Relaxed structures: Ge/Si0.78125Ge0.21875 on Si0.03Ge0.97(001)

Each layer is strained to the substrate's lattice, and an alloy is one quasirandom cell.

Bulk Si0.78125Ge0.21875, strained in its (001) plane (7 Ge and 25 Si atoms), relaxed in r2SCAN+rVV10:
32
Lattice="7.9818 0 0 0 7.9818 0 0 0 10.6874" pbc="T T T"
Si 0.001 0.008 0.679
Ge 3.995 4.007 0.693
Si 7.979 3.981 0.675
Si 3.99 7.967 0.697
Si 1.988 0.024 1.989
Si 5.994 -0.001 2.01
Si 1.969 3.967 2.014
Si 6.014 3.99 2.035
Si 1.99 1.985 3.331
Si 5.993 1.989 3.338
Ge 1.985 5.997 3.341
Si 5.997 5.992 3.349
Si 3.989 1.968 4.639
Si 0.004 1.988 4.664
Si 4.012 6.014 4.672
Si 7.961 5.994 4.697
Si 3.994 0.012 6.004
Si 7.979 0.008 6.001
Si 0.021 3.985 5.983
Ge 3.968 3.98 5.986
Si 1.987 0.023 7.316
Si 5.995 0.027 7.323
Si 1.966 3.97 7.342
Ge 6.016 3.964 7.349
Si 1.962 1.988 8.661
Si 6.018 1.963 8.683
Ge 1.987 5.995 8.684
Ge 5.994 6.021 8.707
Ge 3.991 1.965 9.996
Si 7.981 1.986 10.024
Si 3.986 6.015 10.045
Si 0.004 5.994 10.071

A superlattice of the two layers (57 Ge and 39 Si atoms), relaxed in r2SCAN:
96
Lattice="7.9818 0 0 0 7.9818 0 0 0 32.998" pbc="T T T"
Ge 3.997 0.003 0.674
Ge 7.976 0.006 0.692
Ge 3.997 3.987 0.677
Ge 7.975 3.984 0.682
Ge 1.999 -0.001 2.099
Ge 5.982 0.006 2.111
Ge 1.997 3.99 2.096
Ge 5.985 3.984 2.109
Ge 1.998 1.996 3.517
Ge 5.984 1.995 3.531
Ge 1.997 5.985 3.516
Ge 5.985 5.985 3.519
Ge 0.003 1.995 4.939
Ge 3.988 1.996 4.942
Ge 0.001 5.986 4.935
Ge 3.991 5.985 4.937
Ge 0.001 3.991 6.355
Ge 3.99 3.992 6.357
Ge 0.001 7.981 6.355
Ge 3.99 7.98 6.356
Ge 5.987 0 7.773
Ge 1.996 3.991 7.774
Ge 5.986 3.991 7.772
Ge 1.996 7.981 7.775
Ge 1.996 1.996 9.192
Ge 5.986 1.996 9.192
Ge 1.996 5.985 9.192
Ge 5.986 5.985 9.192
Ge 0.001 1.998 10.608
Ge 3.991 1.995 10.612
Ge 0.001 5.984 10.607
Ge 3.99 5.986 10.611
Ge 0.002 -0.001 12.018
Ge 0.002 3.992 12.029
Ge 3.99 3.992 12.03
Ge 3.99 7.981 12.031
Ge 1.989 0 13.443
Ge 5.987 3.993 13.445
Ge 5.994 7.98 13.438
Ge 1.996 3.991 13.451
Ge 1.99 1.992 14.865
Ge 5.992 1.993 14.851
Ge 1.99 5.99 14.865
Ge 5.992 5.989 14.862
Ge 3.999 1.969 16.265
Ge 7.974 1.999 16.29
Ge -0.001 5.984 16.297
Ge 3.993 6.014 16.273
Si 7.975 0.003 17.649
Si 3.998 0.004 17.655
Ge 3.996 3.988 17.663
Si 7.977 3.988 17.666
Si 1.99 0.025 18.943
Si 5.992 0 18.979
Si 1.972 3.968 18.986
Si 6.011 3.992 19.011
Si 1.988 1.982 20.296
Si 5.995 1.988 20.309
Ge 1.99 6.002 20.306
Si 5.993 5.995 20.319
Si 0.004 1.987 21.631
Si 3.987 1.966 21.605
Si 4.011 6.017 21.644
Si 7.962 5.996 21.661
Si 0.022 3.985 22.947
Si 3.994 0.013 22.974
Si 7.979 0.007 22.967
Ge 3.966 3.979 22.953
Si 1.986 0.023 24.283
Si 5.996 0.027 24.29
Si 1.964 3.97 24.309
Ge 6.017 3.965 24.317
Si 1.96 1.987 25.626
Si 6.02 1.961 25.651
Ge 1.985 5.996 25.652
Ge 5.994 6.023 25.678
Si 0 1.983 26.992
Ge 3.989 1.964 26.961
Si 0.005 5.996 27.043
Si 3.984 6.016 27.014
Si 0.003 0.01 28.344
Ge 3.994 4.005 28.347
Si 7.979 3.979 28.326
Si 3.987 7.968 28.354
Si 1.992 0.025 29.658
Si 5.989 0.001 29.666
Si 1.965 3.964 29.665
Si 6.017 3.988 29.683
Si 1.991 1.994 30.997
Si 5.99 1.992 30.993
Ge 1.985 5.987 31
Si 5.996 5.989 30.994
Si 3.993 1.997 32.303
Si 7.979 1.99 32.313
Si 4.018 5.983 32.321
Si 7.954 5.991 32.341
